Relaxed surfaces of YScN2 (R-3m)

Miller indices refer to the conventional cell with roughly a = 3.3 Å, c = 16.3 Å. A slab's termination, or an adsorbate's site, needn't be the most stable one. Unless it was free, the lattice is the bulk crystal's, which may come from another functional.

A (10-14) slab (8 N, 4 Sc and 4 Y atoms), relaxed in RPBE:
16
Lattice="3.3595 0 0 0 6.7142 0 0 0 22.5119" pbc="T T F"
Y 1.68 1.671 7.667
N 0 3.4 7.736
N 0 6.629 7.814
Sc 1.68 5.06 7.855
Sc 0 0.015 10.036
N 1.68 5.1 10.018
N 1.68 1.604 10.058
Y 0 3.322 10.073
Y 1.68 5.064 12.439
N 0 0.067 12.454
Sc 1.68 1.657 12.476
N 0 3.285 12.494
N 1.68 1.756 14.697
Sc 0 3.326 14.657
Y 0 0 14.845
N 1.68 4.986 14.776

A (10-14) slab with N added as an adsorbate (17 N, 8 Sc and 8 Y atoms, net moment 1 μB), relaxed in RPBE with the first 16 atoms held:
33
Lattice="-6.7189 0 0 -3.3595 -6.7142 0 0 0 22.5119" pbc="T T F"
Y -8.399 -5.043 6.417
Y -5.039 -5.043 6.417
N -6.719 -3.314 6.486
N -3.359 -3.314 6.486
Sc -5.039 -1.654 6.605
Sc -1.68 -1.654 6.605
N -6.719 -0.085 6.564
N -3.359 -0.085 6.564
Sc -6.719 -6.699 8.786
Sc -3.359 -6.699 8.786
N -8.399 -5.11 8.808
N -5.039 -5.11 8.808
Y -6.719 -3.393 8.823
Y -3.359 -3.393 8.823
N -5.039 -1.614 8.768
N -1.68 -1.614 8.768
N -6.716 -6.641 11.189
N -3.36 -6.641 11.19
Sc -8.399 -5.061 11.214
Sc -5.041 -5.087 11.182
N -6.722 -3.43 11.244
N -3.353 -3.431 11.244
Y -1.68 -1.654 11.182
Y -5.039 -1.639 11.176
N -5.04 -4.94 13.403
Sc -6.626 -3.426 13.387
Sc -3.451 -3.428 13.385
N -8.401 -4.956 13.495
N -5.041 -1.776 13.516
N -1.683 -1.761 13.502
Y -10.038 -6.675 13.633
Y -6.756 -6.676 13.633
N -1.678 -1.239 14.725

A (10-14) slab with N added as an adsorbate (17 N, 8 Sc and 8 Y atoms, net moment 1 μB), relaxed in RPBE with the first 16 atoms held:
33
Lattice="-6.7189 0 0 -3.3595 -6.7142 0 0 0 22.5119" pbc="T T F"
Y -8.399 -5.043 6.417
Y -5.039 -5.043 6.417
N -6.719 -3.314 6.486
N -3.359 -3.314 6.486
Sc -5.039 -1.654 6.605
Sc -1.68 -1.654 6.605
N -6.719 -0.085 6.564
N -3.359 -0.085 6.564
Sc -6.719 -6.699 8.786
Sc -3.359 -6.699 8.786
N -8.399 -5.11 8.808
N -5.039 -5.11 8.808
Y -6.719 -3.393 8.823
Y -3.359 -3.393 8.823
N -5.039 -1.614 8.768
N -1.68 -1.614 8.768
N -6.713 -6.664 11.184
N -3.349 -6.648 11.216
Sc -8.419 -5.063 11.221
Sc -5.045 -5.052 11.169
N -3.354 -3.434 11.233
Y -5.032 -1.655 11.2
Y -1.694 -1.636 11.171
N -6.729 -3.42 11.253
N -5.079 -4.922 13.291
N -8.383 -4.956 13.449
Sc -6.86 -3.342 13.404
Sc -3.357 -3.396 13.47
N -1.669 -1.776 13.522
N -5.017 -1.705 13.576
Y -6.64 -0.057 13.648
Y -3.319 -0.013 13.641
N -4.837 -5.082 14.592

A (10-14) slab (8 N, 4 Sc and 4 Y atoms), relaxed in r2SCAN:
16
Lattice="3.326 0 0 0 6.6504 0 0 0 22.4454" pbc="T T F"
Y 1.663 1.651 7.661
N 0 3.391 7.741
Sc 1.663 5.009 7.847
N 0 6.582 7.818
Sc 0 0.018 10.021
N 1.663 1.586 10.041
N 1.663 5.054 9.997
Y 0 3.295 10.053
N 0 0.074 12.405
Sc 1.663 1.642 12.425
N 0 3.257 12.448
Y 1.663 5.015 12.393
N 1.663 1.729 14.627
Sc 0 3.302 14.598
N 1.663 4.92 14.704
Y 0 0.009 14.784

A (10-14) slab with O added as an adsorbate (16 N, 1 O, 8 Sc and 8 Y atoms), relaxed in r2SCAN with the first 16 atoms held:
33
Lattice="-6.652 0 0 -3.326 -6.6504 0 0 0 22.4454" pbc="T T F"
Y -8.315 -4.999 6.411
Y -4.989 -4.999 6.411
N -6.652 -3.26 6.491
N -3.326 -3.26 6.491
Sc -4.989 -1.642 6.597
Sc -1.663 -1.642 6.597
N -6.652 -0.068 6.568
N -3.326 -0.068 6.568
N -4.989 -1.597 8.747
N -1.663 -1.597 8.747
Sc -6.652 -6.632 8.771
Sc -3.326 -6.632 8.771
N -8.315 -5.064 8.791
N -4.989 -5.064 8.791
Y -6.652 -3.355 8.803
Y -3.326 -3.355 8.803
N -6.652 -6.582 11.132
N -3.326 -6.582 11.133
Sc -8.315 -5.036 11.144
Y -4.989 -1.634 11.138
Y -1.663 -1.624 11.143
Sc -4.989 -5.025 11.177
N -6.648 -3.399 11.201
N -3.331 -3.4 11.201
N -8.315 -4.898 13.33
Sc -6.715 -3.405 13.326
Sc -3.269 -3.405 13.326
N -4.987 -4.924 13.4
N -4.987 -1.722 13.38
N -1.662 -1.761 13.457
Y -9.972 -6.649 13.593
Y -6.657 -6.649 13.593
O -4.986 -1.131 14.725

A (10-14) slab with O added as an adsorbate (16 N, 1 O, 8 Sc and 8 Y atoms), relaxed in r2SCAN with the first 16 atoms held:
33
Lattice="-6.652 0 0 -3.326 -6.6504 0 0 0 22.4454" pbc="T T F"
Y -8.315 -4.999 6.411
Y -4.989 -4.999 6.411
N -6.652 -3.26 6.491
N -3.326 -3.26 6.491
Sc -4.989 -1.642 6.597
Sc -1.663 -1.642 6.597
N -6.652 -0.068 6.568
N -3.326 -0.068 6.568
N -4.989 -1.597 8.747
N -1.663 -1.597 8.747
Sc -6.652 -6.632 8.771
Sc -3.326 -6.632 8.771
N -8.315 -5.064 8.791
N -4.989 -5.064 8.791
Y -6.652 -3.355 8.803
Y -3.326 -3.355 8.803
N -6.654 -6.573 11.133
N -3.327 -6.573 11.133
Y -1.664 -1.615 11.123
Sc -8.316 -5.017 11.171
Sc -4.99 -5.022 11.153
N -6.651 -3.391 11.205
N -3.33 -3.39 11.206
Y -4.99 -1.623 11.156
N -4.992 -4.906 13.288
Sc -6.714 -3.312 13.345
Sc -3.274 -3.312 13.345
N -8.316 -4.911 13.383
N -1.664 -1.776 13.417
N -4.988 -1.724 13.486
Y -6.649 -6.643 13.59
Y -3.331 -6.642 13.589
O -4.989 -5.441 14.663

A (10-14) slab with O added as an adsorbate (16 N, 1 O, 8 Sc and 8 Y atoms), relaxed in r2SCAN with the first 16 atoms held:
33
Lattice="-6.652 0 0 -3.326 -6.6504 0 0 0 22.4454" pbc="T T F"
Y -8.315 -4.999 6.411
Y -4.989 -4.999 6.411
N -6.652 -3.26 6.491
N -3.326 -3.26 6.491
Sc -4.989 -1.642 6.597
Sc -1.663 -1.642 6.597
N -6.652 -0.068 6.568
N -3.326 -0.068 6.568
N -4.989 -1.597 8.747
N -1.663 -1.597 8.747
Sc -6.652 -6.632 8.771
Sc -3.326 -6.632 8.771
N -8.315 -5.064 8.791
N -4.989 -5.064 8.791
Y -6.652 -3.355 8.803
Y -3.326 -3.355 8.803
N -3.327 -6.576 11.138
Y -5.004 -1.633 11.139
Y -1.66 -1.638 11.131
N -6.652 -6.565 11.164
Sc -8.319 -5.005 11.174
Sc -5.001 -5.013 11.159
N -6.655 -3.392 11.189
N -3.339 -3.406 11.203
Sc -3.411 -3.389 13.331
N -1.628 -1.745 13.329
N -8.302 -4.94 13.398
N -4.979 -4.923 13.392
Sc -6.659 -3.315 13.417
N -4.91 -1.741 13.433
Y -6.677 -6.588 13.532
Y -6.642 -0.003 13.58
O -1.072 -1.779 14.67

A (10-14) slab with O added as an adsorbate (16 N, 1 O, 8 Sc and 8 Y atoms), relaxed in r2SCAN with the first 16 atoms held:
33
Lattice="-6.652 0 0 -3.326 -6.6504 0 0 0 22.4454" pbc="T T F"
Y -8.315 -4.999 6.411
Y -4.989 -4.999 6.411
N -6.652 -3.26 6.491
N -3.326 -3.26 6.491
Sc -4.989 -1.642 6.597
Sc -1.663 -1.642 6.597
N -6.652 -0.068 6.568
N -3.326 -0.068 6.568
N -4.989 -1.597 8.747
N -1.663 -1.597 8.747
Sc -6.652 -6.632 8.771
Sc -3.326 -6.632 8.771
N -8.315 -5.064 8.791
N -4.989 -5.064 8.791
Y -6.652 -3.355 8.803
Y -3.326 -3.355 8.803
N -3.333 -6.575 11.133
Sc -4.963 -5.01 11.144
Y -4.998 -1.641 11.15
Y -1.682 -1.629 11.134
N -6.657 -6.586 11.162
Sc -8.321 -5.011 11.168
N -6.67 -3.383 11.205
N -3.337 -3.4 11.187
N -5.024 -4.905 13.259
Sc -6.746 -3.316 13.336
N -8.283 -4.915 13.353
Sc -3.338 -3.374 13.413
N -4.986 -1.7 13.475
N -1.669 -1.743 13.463
Y -3.324 -6.634 13.571
Y -3.352 -0.031 13.554
O -4.455 -4.905 14.612

A (10-14) slab with S added as an adsorbate (16 N, 1 S, 8 Sc and 8 Y atoms), relaxed in r2SCAN with the first 16 atoms held:
33
Lattice="-6.652 0 0 -3.326 -6.6504 0 0 0 22.4454" pbc="T T F"
Y -8.315 -4.999 6.411
Y -4.989 -4.999 6.411
N -6.652 -3.26 6.491
N -3.326 -3.26 6.491
Sc -4.989 -1.642 6.597
Sc -1.663 -1.642 6.597
N -6.652 -0.068 6.568
N -3.326 -0.068 6.568
N -4.989 -1.597 8.747
N -1.663 -1.597 8.747
Sc -6.652 -6.632 8.771
Sc -3.326 -6.632 8.771
N -8.315 -5.064 8.791
N -4.989 -5.064 8.791
Y -6.652 -3.355 8.803
Y -3.326 -3.355 8.803
N -6.657 -6.575 11.148
N -3.322 -6.575 11.149
Y -4.989 -1.634 11.13
Y -1.664 -1.625 11.14
Sc -8.316 -5.021 11.158
Sc -4.989 -5.007 11.178
N -6.654 -3.396 11.202
N -3.326 -3.396 11.201
N -4.99 -1.755 13.342
N -4.989 -4.956 13.387
N -8.316 -4.908 13.368
Sc -6.713 -3.369 13.362
Sc -3.271 -3.369 13.365
N -1.664 -1.751 13.435
Y -6.632 -6.611 13.584
Y -3.35 -6.612 13.583
S -4.99 -1.706 15.094

A (10-14) slab with O added as an adsorbate (16 N, 1 O, 8 Sc and 8 Y atoms), relaxed in RPBE with the first 16 atoms held:
33
Lattice="-6.7189 0 0 -3.3595 -6.7142 0 0 0 22.5119" pbc="T T F"
Y -8.399 -5.043 6.417
Y -5.039 -5.043 6.417
N -6.719 -3.314 6.486
N -3.359 -3.314 6.486
Sc -5.039 -1.654 6.605
Sc -1.68 -1.654 6.605
N -6.719 -0.085 6.564
N -3.359 -0.085 6.564
Sc -6.719 -6.699 8.786
Sc -3.359 -6.699 8.786
N -8.399 -5.11 8.808
N -5.039 -5.11 8.808
Y -6.719 -3.393 8.823
Y -3.359 -3.393 8.823
N -5.039 -1.614 8.768
N -1.68 -1.614 8.768
N -6.719 -6.652 11.18
N -3.36 -6.652 11.178
Sc -8.399 -5.076 11.226
Sc -5.039 -5.088 11.189
N -6.725 -3.435 11.245
N -3.355 -3.434 11.245
Y -5.04 -1.639 11.185
Y -1.68 -1.648 11.19
N -5.039 -4.936 13.397
Sc -6.657 -3.445 13.381
Sc -3.429 -3.444 13.381
N -8.397 -4.974 13.468
N -5.038 -1.769 13.524
N -1.679 -1.731 13.458
Y -3.358 -0.002 13.652
Y -0.002 -0.003 13.652
O -1.679 -1.124 14.812

A (10-14) slab with O added as an adsorbate (16 N, 1 O, 8 Sc and 8 Y atoms), relaxed in RPBE with the first 16 atoms held:
33
Lattice="-6.7189 0 0 -3.3595 -6.7142 0 0 0 22.5119" pbc="T T F"
Y -8.399 -5.043 6.417
Y -5.039 -5.043 6.417
N -6.719 -3.314 6.486
N -3.359 -3.314 6.486
Sc -5.039 -1.654 6.605
Sc -1.68 -1.654 6.605
N -6.719 -0.085 6.564
N -3.359 -0.085 6.564
Sc -6.719 -6.699 8.786
Sc -3.359 -6.699 8.786
N -8.399 -5.11 8.808
N -5.039 -5.11 8.808
Y -6.719 -3.393 8.823
Y -3.359 -3.393 8.823
N -5.039 -1.614 8.768
N -1.68 -1.614 8.768
N -6.719 -6.644 11.181
N -3.362 -6.643 11.181
Sc -8.397 -5.067 11.222
Sc -5.038 -5.075 11.209
Y -5.04 -1.639 11.202
Y -1.681 -1.628 11.164
N -6.718 -3.428 11.252
N -3.367 -3.426 11.252
N -5.038 -4.957 13.384
Sc -6.793 -3.344 13.401
Sc -3.3 -3.34 13.402
N -8.397 -4.959 13.452
N -1.677 -1.801 13.482
Y -3.359 -6.713 13.65
N -5.032 -1.732 13.557
Y -3.357 -0.001 13.653
O -5.035 -5.536 14.759

A (10-14) slab with O added as an adsorbate (16 N, 1 O, 8 Sc and 8 Y atoms), relaxed in RPBE with the first 16 atoms held:
33
Lattice="-6.7189 0 0 -3.3595 -6.7142 0 0 0 22.5119" pbc="T T F"
Y -8.399 -5.043 6.417
Y -5.039 -5.043 6.417
N -6.719 -3.314 6.486
N -3.359 -3.314 6.486
Sc -5.039 -1.654 6.605
Sc -1.68 -1.654 6.605
N -6.719 -0.085 6.564
N -3.359 -0.085 6.564
Sc -6.719 -6.699 8.786
Sc -3.359 -6.699 8.786
N -8.399 -5.11 8.808
N -5.039 -5.11 8.808
Y -6.719 -3.393 8.823
Y -3.359 -3.393 8.823
N -5.039 -1.614 8.768
N -1.68 -1.614 8.768
N -6.719 -6.642 11.207
N -3.361 -6.643 11.206
Sc -8.401 -5.046 11.211
Sc -5.041 -5.038 11.219
N -6.707 -3.432 11.236
N -3.371 -3.433 11.239
Y -5.04 -1.662 11.191
Y -1.679 -1.653 11.171
N -8.404 -5.043 13.414
N -1.68 -1.774 13.369
N -5.043 -4.986 13.485
Sc -6.711 -3.366 13.469
Sc -3.363 -3.371 13.464
N -5.04 -1.765 13.541
Y -6.755 -6.652 13.576
Y -3.333 -6.657 13.58
O -1.659 -2.318 14.716

A (10-14) slab with O added as an adsorbate (16 N, 1 O, 8 Sc and 8 Y atoms), relaxed in RPBE with the first 16 atoms held:
33
Lattice="-6.7189 0 0 -3.3595 -6.7142 0 0 0 22.5119" pbc="T T F"
Y -8.399 -5.043 6.417
Y -5.039 -5.043 6.417
N -6.719 -3.314 6.486
N -3.359 -3.314 6.486
Sc -5.039 -1.654 6.605
Sc -1.68 -1.654 6.605
N -6.719 -0.085 6.564
N -3.359 -0.085 6.564
Sc -6.719 -6.699 8.786
Sc -3.359 -6.699 8.786
N -8.399 -5.11 8.808
N -5.039 -5.11 8.808
Y -6.719 -3.393 8.823
Y -3.359 -3.393 8.823
N -5.039 -1.614 8.768
N -1.68 -1.614 8.768
N -6.724 -6.66 11.215
N -3.371 -6.644 11.184
Sc -8.404 -5.059 11.218
Sc -5 -5.055 11.204
N -3.374 -3.44 11.23
Y -5.052 -1.658 11.196
Y -1.7 -1.642 11.178
N -6.738 -3.417 11.251
N -8.354 -4.952 13.413
N -5.074 -4.944 13.365
Sc -6.827 -3.354 13.393
Sc -3.358 -3.407 13.478
N -1.68 -1.755 13.536
N -5.032 -1.691 13.544
Y -3.357 -6.709 13.637
Y -3.398 -0.044 13.605
O -4.43 -4.923 14.702

A (10-14) slab with CO added as an adsorbate (1 C, 16 N, 1 O, 8 Sc and 8 Y atoms), relaxed in RPBE with the first 16 atoms held:
34
Lattice="-6.7189 0 0 -3.3595 -6.7142 0 0 0 22.5119" pbc="T T F"
Y -8.399 -5.043 6.417
Y -5.039 -5.043 6.417
N -6.719 -3.314 6.486
N -3.359 -3.314 6.486
Sc -5.039 -1.654 6.605
Sc -1.68 -1.654 6.605
N -6.719 -0.085 6.564
N -3.359 -0.085 6.564
Sc -6.719 -6.699 8.786
Sc -3.359 -6.699 8.786
N -8.399 -5.11 8.808
N -5.039 -5.11 8.808
Y -6.719 -3.393 8.823
Y -3.359 -3.393 8.823
N -5.039 -1.614 8.768
N -1.68 -1.614 8.768
N -3.373 -6.654 11.228
N -6.712 -6.632 11.192
Sc -8.362 -5.058 11.225
Sc -5.059 -5.077 11.205
N -6.743 -3.428 11.235
N -3.376 -3.419 11.244
Y -1.674 -1.657 11.162
Y -5.048 -1.63 11.205
N -5.016 -4.943 13.418
Sc -3.495 -3.403 13.375
N -1.714 -1.839 13.44
N -8.348 -5.043 13.471
Sc -6.713 -3.443 13.495
N -4.954 -1.749 13.525
Y -6.702 -6.68 13.72
Y -3.305 -6.591 13.669
C -1.283 -1.899 14.73
O -1.469 -0.785 15.423

A (10-14) slab with CO added as an adsorbate (1 C, 16 N, 1 O, 8 Sc and 8 Y atoms), relaxed in RPBE with the first 16 atoms held:
34
Lattice="-6.7189 0 0 -3.3595 -6.7142 0 0 0 22.5119" pbc="T T F"
Y -8.399 -5.043 6.417
Y -5.039 -5.043 6.417
N -6.719 -3.314 6.486
N -3.359 -3.314 6.486
Sc -5.039 -1.654 6.605
Sc -1.68 -1.654 6.605
N -6.719 -0.085 6.564
N -3.359 -0.085 6.564
Sc -6.719 -6.699 8.786
Sc -3.359 -6.699 8.786
N -8.399 -5.11 8.808
N -5.039 -5.11 8.808
Y -6.719 -3.393 8.823
Y -3.359 -3.393 8.823
N -5.039 -1.614 8.768
N -1.68 -1.614 8.768
N -6.715 -6.66 11.189
N -3.37 -6.644 11.235
Sc -8.405 -5.079 11.239
Sc -5.018 -5.048 11.176
N -6.73 -3.431 11.247
N -3.376 -3.44 11.228
Y -5.025 -1.654 11.2
Y -1.698 -1.629 11.172
N -8.349 -4.968 13.448
N -5.082 -4.898 13.354
Sc -6.858 -3.371 13.378
Sc -3.32 -3.351 13.497
N -1.645 -1.801 13.502
N -4.99 -1.663 13.558
Y -6.655 -0.117 13.693
Y -3.342 -0.042 13.725
C -4.683 -4.833 14.658
O -4.974 -5.891 15.395

A (10-14) slab with CO added as an adsorbate (1 C, 16 N, 1 O, 8 Sc and 8 Y atoms), relaxed in RPBE with the first 16 atoms held:
34
Lattice="-6.7189 0 0 -3.3595 -6.7142 0 0 0 22.5119" pbc="T T F"
Y -8.399 -5.043 6.417
Y -5.039 -5.043 6.417
N -6.719 -3.314 6.486
N -3.359 -3.314 6.486
Sc -5.039 -1.654 6.605
Sc -1.68 -1.654 6.605
N -6.719 -0.085 6.564
N -3.359 -0.085 6.564
Sc -6.719 -6.699 8.786
Sc -3.359 -6.699 8.786
N -8.399 -5.11 8.808
N -5.039 -5.11 8.808
Y -6.719 -3.393 8.823
Y -3.359 -3.393 8.823
N -5.039 -1.614 8.768
N -1.68 -1.614 8.768
N -6.701 -6.639 11.21
N -3.38 -6.639 11.217
Sc -5.036 -5.068 11.196
Sc -8.395 -5.024 11.242
N -3.357 -3.42 11.23
Y -5.044 -1.652 11.175
Y -1.682 -1.674 11.182
N -6.728 -3.412 11.252
N -8.399 -5.073 13.419
N -5.044 -4.987 13.484
Sc -6.576 -3.387 13.532
Sc -3.486 -3.378 13.479
N -5.02 -1.787 13.478
N -1.68 -1.71 13.517
Y -6.769 -6.652 13.585
Y -10.028 -6.641 13.606
C -1.847 -2.359 14.723
O -7.493 -2.607 15.412

A (10-14) slab with CO added as an adsorbate (1 C, 16 N, 1 O, 8 Sc and 8 Y atoms), relaxed in RPBE with the first 16 atoms held:
34
Lattice="-6.7189 0 0 -3.3595 -6.7142 0 0 0 22.5119" pbc="T T F"
Y -8.399 -5.043 6.417
Y -5.039 -5.043 6.417
N -6.719 -3.314 6.486
N -3.359 -3.314 6.486
Sc -5.039 -1.654 6.605
Sc -1.68 -1.654 6.605
N -6.719 -0.085 6.564
N -3.359 -0.085 6.564
Sc -6.719 -6.699 8.786
Sc -3.359 -6.699 8.786
N -8.399 -5.11 8.808
N -5.039 -5.11 8.808
Y -6.719 -3.393 8.823
Y -3.359 -3.393 8.823
N -5.039 -1.614 8.768
N -1.68 -1.614 8.768
N -6.719 -6.653 11.21
N -3.361 -6.65 11.179
Sc -8.407 -5.062 11.222
Sc -5.03 -5.064 11.221
N -6.718 -3.43 11.243
N -3.358 -3.436 11.247
Y -5.044 -1.644 11.188
Y -1.672 -1.643 11.188
N -8.399 -4.951 13.445
N -5.046 -4.949 13.444
Sc -6.711 -3.405 13.395
Sc -3.357 -3.4 13.4
N -5.044 -1.723 13.526
N -1.688 -1.726 13.532
Y -6.721 -6.713 13.59
Y -6.718 -0.008 13.646
C -0.395 -0.768 16.22
O -7.358 -1.311 17.199

A (10-14) slab (14 N, 7 Sc and 7 Y atoms), relaxed in r2SCAN+rVV10:
28
Lattice="3.3187 0 0 0 6.6363 0 0 0 29.4699" pbc="T T F"
Y 1.659 1.648 7.659
N 0 3.385 7.74
Sc 1.659 5.004 7.844
N 0 6.567 7.816
Sc 0 0.019 10.03
N 1.659 1.59 10.043
Y 0 3.292 10.043
N 1.659 5.043 10.002
N 0 0.072 12.347
Sc 1.659 1.659 12.401
N 0 3.251 12.443
Y 1.659 4.979 12.383
Y 0 0 14.735
N 1.659 1.723 14.686
Sc 0 3.318 14.735
N 1.659 4.914 14.784
N 0 3.385 17.027
Y 1.659 1.657 17.087
Sc 1.659 4.977 17.069
N 0 6.565 17.123
Y 0 3.344 19.427
N 1.659 5.046 19.427
Sc 0 6.617 19.44
N 1.659 1.593 19.468
Sc 1.659 1.633 21.626
N 0 0.069 21.654
N 0 3.251 21.73
Y 1.659 4.988 21.811

A (10-14) slab (20 N, 10 Sc and 10 Y atoms), relaxed in r2SCAN+rVV10 with the first 10 atoms held:
40
Lattice="3.3187 0 0 0 6.6363 0 0 0 36.5094" pbc="T T F"
N 1.659 4.913 14.78
N 0 3.383 17.036
Y 1.659 1.66 17.081
Sc 1.659 4.978 17.081
N 0 6.572 17.127
Sc 0 0.001 19.428
Y 0 3.319 19.428
N 1.659 5.043 19.382
N 1.659 1.596 19.473
N 0 0.066 21.729
Y 1.659 1.648 7.659
N 0 3.385 7.74
Sc 1.659 5.004 7.845
N 0 6.567 7.816
Sc 0 0.019 10.03
N 1.659 1.59 10.043
Y 0 3.292 10.043
N 1.659 5.043 10.002
N 0 0.072 12.347
Sc 1.659 1.659 12.4
N 0 3.251 12.443
Y 1.659 4.979 12.383
N 1.659 1.723 14.687
Sc 0 3.32 14.735
Y 0 6.634 14.736
Sc 1.659 1.659 21.774
N 0 3.256 21.822
Y 1.659 4.981 21.774
Y 0 0 24.127
N 1.659 1.728 24.066
Sc 0 3.32 24.109
N 1.659 4.907 24.162
Y 1.659 1.687 26.466
N 0 3.389 26.467
Sc 1.659 4.96 26.479
N 0 6.572 26.508
N 1.659 5.048 28.693
Sc 0 6.611 28.665
N 1.659 1.594 28.769
Y 0 3.331 28.85
